Relaxed structures: amorphous Hf73Lu16Al11 oxide

A learned potential made each cell by melting and quenching, and DFT then relaxed it at 0 K.

A cell of the glass, with its volume free (Al4Hf26Lu6O67), relaxed in r2SCAN+rVV10:
103
Lattice="10.9317 0 0 0 10.9317 0 0 0 10.9317" pbc="T T T"
O 0.448 2.323 0.1
Al 4.237 4.304 0.131
Hf 0.898 0.474 0.349
O 2.715 3.63 0.767
O 8.808 2.294 0.887
O 9.542 6.635 0.899
O 3.482 7.952 0.921
O 5.279 3.211 1.058
O 6.94 5.546 1.112
Hf 5.521 7.129 1.147
O 5.679 9.356 1.27
Hf 3.712 9.988 1.275
O 1.065 6.45 1.599
O 10.573 10.672 1.622
O 2.321 0.669 1.737
Hf 8.733 0.525 1.871
Lu 7.223 3.573 1.927
O 4.104 5.948 2.319
Lu 3.621 2.468 2.411
O 4.515 0.397 2.588
O 7.055 1.463 2.59
Hf 2.561 7.202 2.732
Hf 10.264 6.085 2.762
O 9.1 4.39 2.891
O 2.635 9.235 2.853
O 6.097 7.184 3.076
O 7.912 9.975 3.353
O 9.551 1.42 3.662
Hf 1.762 10.881 3.716
Hf 6.095 0.231 3.784
O 1.736 1.982 3.801
O 9.116 7.255 3.789
O 6.237 3.963 3.897
O 3.366 4.158 3.883
O 0.914 7.073 4.018
Hf 5.01 5.57 4.124
O 0.206 4.718 4.307
Hf 7.403 8.037 4.274
Hf 9.649 3.216 4.452
O 0.276 10.052 4.518
O 3.625 7.218 4.717
O 4.899 1.682 4.811
O 5.74 9.42 4.894
Hf 1.822 3.592 4.951
Lu 9.385 10.713 5.12
O 3.06 10.627 5.249
O 6.589 6.442 5.391
O 7.193 0.695 5.535
Hf 6.203 3.027 5.777
O 8.237 3.339 5.781
Hf 0.514 6.376 5.831
Hf 3.961 8.809 5.925
O 4.806 4.602 6.028
O 10.915 2.783 6.062
O 8.248 8.921 6.062
Al 3.835 1.129 6.175
O 2.545 2.397 6.432
O 1.866 5.066 6.489
O 9.63 5.932 6.546
O 0.163 8.06 6.887
Hf 6.672 10.141 6.872
O 4.729 10.687 7.048
O 10.22 0.171 7.1
O 5.5 8.169 7.074
Hf 5.865 6.115 7.231
O 4.827 2.282 7.329
O 6.681 4.052 7.615
Hf 0.658 1.769 7.71
Hf 3.407 3.964 7.739
Hf 9.063 7.699 7.691
O 2.855 8.765 7.692
Lu 8.819 4.273 7.76
O 2.12 0.285 7.853
O 4.029 5.915 7.999
O 7.371 0.905 8.113
Hf 0.884 9.44 8.22
O 7.519 6.424 8.354
O 7.545 9.383 8.546
O 9.794 2.379 8.784
O 1.715 3.155 8.78
Hf 9.067 0.076 8.888
O 9.879 9.104 8.86
Hf 3.811 10.522 8.898
Lu 6.162 2.467 9.175
O 9.782 6.456 9.184
O 0.187 0.218 9.402
O 4.349 3.575 9.457
Lu 3.305 7.22 9.544
O 4.741 8.926 9.633
O 1.25 8.146 9.736
O 5.308 0.488 9.933
O 8.115 4.025 9.937
O 1.974 5.52 9.951
Hf 6.532 9.68 10.375
Al 9.706 3.075 10.518
Al 1.436 3.802 10.475
Hf 8.099 6.067 10.498
O 2.591 10.419 10.499
O 4.726 5.94 10.643
Hf 0.337 6.535 10.582
O 10.703 4.536 10.65
O 7.028 7.755 10.724
O 8.219 10.773 10.84

A cell of the glass, with its volume free (Al4Hf26Lu6O67), relaxed in r2SCAN+rVV10:
103
Lattice="10.8319 0 0 0 10.8319 0 0 0 10.8319" pbc="T T T"
Hf 10.24 3.304 0.023
Al 8.649 5.95 0.074
O 3.135 3.413 0.205
O 5.677 2.55 0.344
O 3.96 8.049 0.268
O 0.548 1.592 0.414
Lu 10.285 9.189 0.517
Hf 5.318 0.559 0.909
O 7.459 0.599 1.044
Hf 2.783 9.338 1.144
O 8.395 4.572 1.159
Lu 0.626 6.022 1.221
O 9.423 7.167 1.154
O 3.299 0.519 1.291
Hf 2.079 2.267 1.495
O 6.609 7.071 1.533
Hf 7.326 2.894 1.551
O 0.655 3.873 1.559
O 5.524 9.514 1.571
O 1.2 8.292 1.775
Lu 4.281 4.903 1.91
O 2.497 6.005 2.217
O 9.974 10.47 2.431
O 6.013 1.237 2.816
O 3.469 3.073 2.877
O 6.094 3.989 2.994
Hf 8.053 0.05 3.061
O 8.58 2.211 3.067
Hf 8.636 6.971 3.097
Hf 5.573 8.064 3.078
O 3.525 8.84 3.082
O 7.75 8.906 3.058
O 1.266 1.569 3.276
O 10.829 6.488 3.341
O 4.608 6.325 3.553
Hf 2.05 7.345 3.636
Al 0.381 0.094 3.655
Hf 5.012 2.371 4.148
O 8.571 5.12 4.234
O 6.904 6.954 4.276
O 1.362 9.498 4.289
Lu 1.95 3.403 4.487
Hf 8.679 3.246 4.771
O 9.341 7.683 4.828
O 5.553 9.183 4.777
O 3.78 1.03 4.937
Hf 5.94 5.275 4.858
O 7.841 0.044 5.028
O 1.762 5.626 4.965
O 10.65 3.778 5.12
O 10.412 0.242 5.19
O 4.183 4.086 5.217
Hf 3.698 9.723 5.196
O 6.672 2.666 5.327
Hf 10.46 6.054 5.39
O 3.036 7.797 5.426
Lu 7.544 8.685 5.609
O 5.16 6.441 6.345
Hf 0.561 9.57 6.252
O 1.848 2.473 6.387
Hf 3.162 6.015 6.524
O 7.023 4.737 6.564
O 0.511 7.435 6.584
O 2.407 10.246 6.722
O 8.933 2.631 6.778
Lu 8.916 0.408 6.894
O 9.518 9.194 6.99
O 4.805 10.676 7.023
Hf 3.31 1.255 7.175
Hf 0.222 3.427 7.215
O 7.756 7.175 7.229
O 10.072 5.259 7.295
Hf 6.892 2.928 7.482
O 0.198 0.335 7.6
O 1.665 4.822 7.587
O 7.25 9.707 7.614
O 4.934 2.441 7.878
O 2.556 7.231 8.033
Hf 6.352 6.024 8.074
O 4.223 5.159 8.305
Al 5.975 10.662 8.291
Hf 0.602 6.431 8.492
O 7.319 1.139 8.618
Hf 8.547 8.401 8.593
O 2.701 1.368 9.029
O 0.03 2.683 9.043
O 6.616 4.154 9.027
O 5.358 7.629 8.994
Hf 0.85 0.661 9.436
O 10.333 7.915 9.399
Hf 4.59 3.593 9.673
Hf 3.6 6.668 9.662
O 7.598 6.76 9.776
O 9.74 10.777 9.872
O 5.442 10.449 9.957
Al 8.172 0.617 10.224
O 10.148 5.247 10.16
O 1.73 6.267 10.234
O 7.829 9.335 10.333
O 1.431 9.872 10.547
O 8.527 2.358 10.718
O 4.818 5.366 10.729
Hf 6.156 8.268 10.787

A cell of the glass, with its volume free (Al4Hf26Lu6O67), relaxed in r2SCAN+rVV10:
103
Lattice="10.981 0 0 0 10.981 0 0 0 10.981" pbc="T T T"
O 0.235 7.303 0.028
O 3.074 6.275 0.169
O 2.362 2.248 0.594
O 9.372 5.51 0.617
Hf 2.039 7.974 0.605
Al 8.218 4.188 0.745
O 0.936 4.503 0.763
O 6.671 9.678 0.889
O 3.82 0.148 1.079
O 6.024 1.878 1.052
O 6.226 6.464 1.146
Lu 0.023 2.585 1.199
O 8.89 2.635 1.293
O 4.18 4.148 1.273
O 9.669 10.287 1.298
O 1.518 9.963 1.535
O 8.363 7.841 1.581
O 3.813 8.27 1.73
Hf 4.155 2.13 1.8
Hf 4.425 6.131 1.817
Hf 10.148 7.097 1.803
O 7.369 4.338 2.281
O 1.111 7.268 2.44
Hf 8.001 9.715 2.368
Hf 7.266 2.405 2.733
Hf 3.286 9.986 2.857
O 0.589 1.565 3.072
Hf 0.118 10.501 3.066
O 8.301 0.597 3.19
O 3.02 5.464 3.207
Lu 7.317 6.36 3.165
O 5.258 2.805 3.316
O 9.496 6.084 3.354
O 9.924 8.867 3.397
O 3.552 0.947 3.464
Al 1.484 6.074 3.636
O 5.318 6.064 3.676
O 0.487 4.693 4.009
O 7.389 8.547 3.979
O 1.716 9.574 4.05
O 4.317 9.234 4.375
O 9.581 2.873 4.575
O 7.047 2.048 4.768
Hf 0.722 2.811 4.765
O 2.735 3.279 4.826
Hf 4.391 2.023 5.022
Hf 4.001 5.399 5.01
O 10.364 10.92 5.048
Al 8.693 1.091 5.056
O 7.678 5.013 5.076
Hf 9.669 5.141 5.122
O 2.057 6.752 5.18
Hf 9.22 9.009 5.37
O 7.937 10.531 5.62
Hf 2.938 8.582 5.739
Lu 6.123 9.363 5.701
O 5.202 3.856 5.818
O 5.063 0.383 5.986
O 9.939 6.946 5.988
O 4.668 7.176 5.95
Hf 7.233 3.394 6.231
O 0.016 4.235 6.519
O 2.31 10.353 6.477
O 0.544 1.848 6.561
O 8.62 1.913 6.735
O 7.776 8.226 6.752
O 3.589 2.099 7.064
O 3.364 5.273 7.066
O 10.388 9.247 7.127
Lu 1.289 5.946 7.218
Hf 0.507 10.95 7.21
O 4.576 9.212 7.327
O 8.486 4.319 7.615
O 2.54 7.694 7.647
Hf 3.841 0.167 7.656
Hf 10.048 2.793 7.798
Hf 4.382 3.753 7.86
O 6.254 2.857 8.025
Hf 4.473 7.192 7.987
Hf 9.208 7.751 8.061
O 5.672 5.446 8.271
O 10.713 6.501 8.527
O 10.218 0.762 8.578
O 1.997 0.404 8.768
Al 7.304 4.956 8.82
O 1.722 4.826 9.164
O 8.076 6.473 9.214
O 4.929 0.463 9.396
O 5.401 7.998 9.625
O 8.91 9.052 9.635
O 10.19 3.502 9.696
O 4.235 3.199 9.77
Hf 6.211 2.074 9.945
O 7.778 0.943 10.008
Hf 10.871 5.334 10.132
O 7.217 3.945 10.286
O 2.724 9.338 10.304
Hf 9.391 10.901 10.276
Lu 7.249 7.714 10.73
Lu 4.874 9.739 10.736
Hf 2.056 0.296 10.785
Hf 2.73 4.223 10.821
O 0.177 0.835 10.972

A cell of the glass, with its volume free (Al3Hf26Lu5O64), relaxed in r2SCAN+rVV10:
98
Lattice="10.7018 0 0 0 10.7018 0 0 0 10.7018" pbc="T T T"
O 2.253 4.238 0.243
Hf 1.326 0.375 0.337
O 9.913 3.831 0.482
O 2.787 6.756 0.511
O 9.97 7.07 0.491
Lu 4.06 2.939 0.657
O 5.986 0.54 0.808
O 5.057 8.706 0.941
Al 0.794 3.731 1.121
O 2.785 9.977 1.249
O 9.015 1.266 1.305
O 5.946 3.196 1.65
Hf 6.497 7.289 1.593
O 1.091 2.021 1.668
O 7.978 8.84 1.661
O 0.106 10.18 1.841
O 7.406 5.508 1.883
O 4.889 6.033 1.896
Hf 10.089 8.322 2.046
Hf 4.583 10.415 2.069
O 3.735 1.513 2.263
Lu 7.17 1.603 2.307
Hf 2.806 5.95 2.334
O 1.322 7.719 2.562
O 3.739 4.088 2.679
O 1.173 4.489 2.696
Hf 5.882 4.54 3.016
Hf 10.299 1.115 3.064
O 6.106 0.033 3.444
Hf 2.613 2.588 3.532
O 9.39 2.881 3.601
O 6.437 7.406 3.721
O 3.532 7.027 3.836
O 9.349 8.267 3.872
O 3.675 9.987 3.935
O 8.656 0.491 4.02
O 6.756 2.86 4.142
O 9.557 5.62 4.169
Hf 2.164 8.584 4.222
O 0.941 1.89 4.336
Lu 7.532 9.306 4.441
Hf 0.066 4.173 4.523
O 3.935 2.073 4.978
O 2.189 4.139 5.031
O 1.063 7.036 5.031
O 0.777 9.806 4.951
O 5.042 4.939 5.073
Hf 5.06 0.329 5.214
Hf 5.098 7.023 5.172
Hf 8.137 2.102 5.335
Hf 9.722 7.137 5.468
O 5.586 9.037 5.592
O 7.023 0.502 6.122
O 9.88 3.032 6.115
Hf 3.716 3.729 6.238
O 3.237 7.892 6.215
O 8.161 6.197 6.382
O 8.38 8.718 6.428
O 0.058 5.356 6.503
Al 0.361 9.904 6.634
O 4.001 10.573 6.793
O 9.689 0.36 6.932
Hf 1.734 6.56 6.868
O 7.462 3.226 6.958
O 5.721 7.023 7.129
O 0.323 8.204 7.238
O 2.106 2.676 7.433
Hf 8.991 4.632 7.363
O 3.211 5.258 7.457
O 1.476 0.206 7.569
Hf 0.244 1.936 7.616
Hf 4.655 8.782 7.605
Al 8.102 10.246 7.581
O 4.724 2.468 7.65
Hf 7.513 7.317 8.087
Hf 3.232 1.066 8.21
O 6.538 9.267 8.284
Hf 6.279 3.494 8.642
O 7.216 5.212 8.596
O 9.807 3.276 8.653
O 9.338 6.252 8.729
O 1.346 6.41 8.877
O 3.927 7.391 9.009
O 8.917 8.938 8.975
O 7.955 0.697 9.082
O 3.929 9.968 9.175
Hf 10.551 7.79 9.354
Hf 3.116 5.557 9.539
O 0.132 1.183 9.616
O 4.695 4.261 9.706
O 1.239 9.149 10.096
O 2.871 1.465 10.172
Hf 9.049 2.064 10.184
O 7.404 3.214 10.223
O 7.077 7.283 10.281
Lu 7.164 9.719 10.4
Hf 3.245 8.605 10.521
Lu 8.441 5.336 10.66

A cell of the glass, with its volume free (Al4Hf25Lu6O65), relaxed in r2SCAN+rVV10:
100
Lattice="10.6418 0 0 0 10.6418 0 0 0 10.6418" pbc="T T T"
O 4.956 0.092 0.019
O 8.528 4.083 0.039
O 0.45 4.876 -0.001
O 5.841 4.997 0.136
O 4.155 7.294 0.167
O 10.4 8.766 0.155
Hf 7.738 5.96 0.488
Lu 0.55 6.93 0.914
O 9.493 1.987 1.176
O 1.259 2.853 1.372
O 2.937 5.008 1.411
Hf 3.604 8.948 1.357
O 2.487 0.047 1.599
Hf 0.641 0.859 1.619
Hf 5.624 1.428 1.577
Hf 10.041 3.986 1.626
Hf 4.753 5.947 1.608
O 8.152 8.999 1.564
O 9.388 6.04 1.669
O 2.028 7.984 2.189
O 3.928 2.125 2.27
O 6.739 5.961 2.306
O 7.217 0.712 2.615
O 6.48 3.062 2.57
O 4.758 7.742 2.619
O 10.638 9.902 2.658
O 4.724 10.227 2.741
O 0.596 4.791 3.046
Lu 2.595 3.705 3.211
O 8.775 3.829 3.244
Hf 8.602 9.939 3.241
Al 7.905 2.207 3.404
O 4.529 4.981 3.44
O 1.369 1.654 3.509
Hf 3.299 0.764 3.741
O 9.291 1.202 3.839
Hf 6.67 4.638 3.82
Lu 1.118 8.6 4.127
Hf 5.348 8.778 4.28
O 7.261 9.341 4.637
Hf 10.163 4.922 4.734
O 3.68 2.37 4.784
O 8.246 5.601 4.948
O 7.186 2.619 5.044
Hf 0.192 0.988 5.11
O 2.036 4.577 5.15
O 0.42 6.833 5.141
O 3.411 8.168 5.119
O 9.95 9.641 5.08
O 1.958 10.368 5.101
O 5.866 7.041 5.184
Lu 4.012 5.964 5.323
O 4.598 10.506 5.352
O 9.912 3.169 5.641
O 5.723 4.563 5.721
Lu 5.229 2.119 6.189
O 1.344 2.003 6.584
Hf 7.057 5.894 6.585
Al 1.2 6.701 6.714
Hf 3.293 9.643 6.719
Lu 8.336 9.628 6.679
O 9.629 0.943 6.818
Hf 8.269 2.554 6.808
O 7.091 0.777 6.998
Hf 2.103 3.844 7.001
O 2.797 6.01 7.13
O 0.321 5.273 7.274
O 7.547 7.662 7.279
O 1.661 8.309 7.292
O 3.959 3.425 7.439
O 8.302 4.55 7.511
O 4.518 8.341 7.881
O 1.919 0.005 8.038
O 4.39 0.533 8.022
O 6.416 2.802 8.02
O 5.673 5.974 8.243
Hf 0.331 1.432 8.287
O 9.713 9.557 8.444
Al 6.23 7.825 8.536
O 6.864 9.502 8.712
O 9.267 2.53 8.849
O 1.152 3.244 8.811
Hf 9.824 4.747 8.916
Hf 6.29 0.737 8.955
Hf 3.327 7.026 8.96
Hf 5.178 4.014 9.125
Hf 0.874 9.063 9.143
O 3.388 5.058 9.41
O 1.4 7.093 9.52
O 9.152 6.43 9.605
Hf 3.182 0.569 9.717
O 3.732 2.53 10.042
O 2.802 9.21 10.023
O 8.074 0.483 10.122
O 0.978 0.681 10.146
O 6.94 7.588 10.201
Hf 8.419 9.123 10.235
Al 8.334 2.246 10.461
O 6.461 2.294 10.483
Hf 2.241 3.86 10.565

A cell of the glass, with its volume free (Al5Hf26Lu5O67), relaxed in r2SCAN+rVV10:
103
Lattice="10.8254 0 0 0 10.8254 0 0 0 10.8254" pbc="T T T"
O 0.727 1.898 0.099
O 3.19 5.079 0.229
O 5.714 5.388 0.202
O 0.729 5.799 0.235
Al 5.787 9.344 0.248
O 5.686 2.792 0.266
O 1.026 9.037 0.324
Lu 7.102 1.032 0.412
Hf 1.415 3.813 0.612
O 9.526 7.622 0.661
Hf 0.711 0.076 0.845
O 8.271 5.376 0.813
O 4.455 8.316 0.852
O 5.109 0.112 1.145
O 8.377 2.62 1.096
O 7.462 9.655 1.086
Hf 0.771 7.42 1.424
Hf 6.88 4.046 1.495
Hf 4.211 6.406 1.461
Hf 4.078 1.892 1.565
O 2.475 0.399 1.818
Al 8.741 6.63 1.887
O 2.637 3.32 2.258
O 2.37 6.282 2.291
O 0.135 3.493 2.382
O 10.418 0.371 2.506
O 5.429 3.018 2.667
O 10.266 6.376 2.691
Lu 3.934 9.735 2.719
Hf 9.328 2.261 2.818
O 5.607 5.518 2.766
O 1.71 8.599 2.95
O 7.672 0.836 3.004
Hf 8.048 9.602 3.012
O 7.726 7.39 3.134
O 4.28 7.607 3.236
O 8.005 3.836 3.25
O 9.918 8.877 3.555
O 6.081 9.392 3.637
O 4.476 0.916 3.726
Hf 1.484 3.685 3.966
Hf 0.723 10.159 3.996
Hf 5.969 7.143 4.231
O 1.266 1.618 4.301
Hf 2.568 7.073 4.307
Hf 5.16 4.004 4.379
O 1.101 5.654 4.496
Hf 10.303 7.068 4.558
O 2.651 10.294 4.643
Hf 6.251 0.495 4.812
Al 3.02 1.287 4.774
O 3.384 3.104 4.781
O 9.648 2.532 4.892
O 8.003 10.157 5.006
O 6.624 5.272 5.137
O 4.144 5.756 5.063
Hf 8.244 4.01 5.286
O 6.396 2.582 5.382
O 1.046 8.085 5.35
O 9.195 5.745 5.52
O 3.621 8.141 5.677
O 10.732 10.624 5.741
O 5.02 10.368 6.033
O 1.066 3.662 6.126
O 6.211 7.533 6.231
Hf 0.358 1.755 6.354
O 9.654 8.147 6.365
O 2.473 1.086 6.502
Hf 8.933 10.211 6.694
Hf 3.101 9.826 6.753
O 7.058 0.499 6.956
Hf 4.307 6.718 7.009
O 2.286 6.353 7.145
Lu 8.066 6.834 7.087
O 8.038 3.868 7.244
O 9.496 1.186 7.502
Al 1.528 4.738 7.476
Hf 0.594 7.648 7.486
Hf 6.93 2.349 7.757
O 7.844 9.006 7.942
O 1.545 9.274 7.875
Hf 5.832 9.799 7.924
O 4.38 8.401 8.036
O 0.086 5.587 8.086
O 4.074 0.007 8.337
O 0.838 2.005 8.31
O 5.1 2.765 8.343
Lu 3.011 1.821 8.497
O 2.796 4.063 8.481
O 5.258 5.722 8.555
O 7.99 5.982 9.031
O 10.085 7.749 8.983
O 7.892 2.044 9.428
Hf 9.977 1.95 9.482
Al 6.455 6.343 9.748
O 6.385 10.468 9.728
Hf 4.445 4.128 9.794
Hf 9.856 5.793 9.884
O 10.322 3.848 10.074
Lu 8.646 9.011 10.054
O 6.586 7.996 10.152
O 9.692 0.115 10.435
O 3.181 2.545 10.63
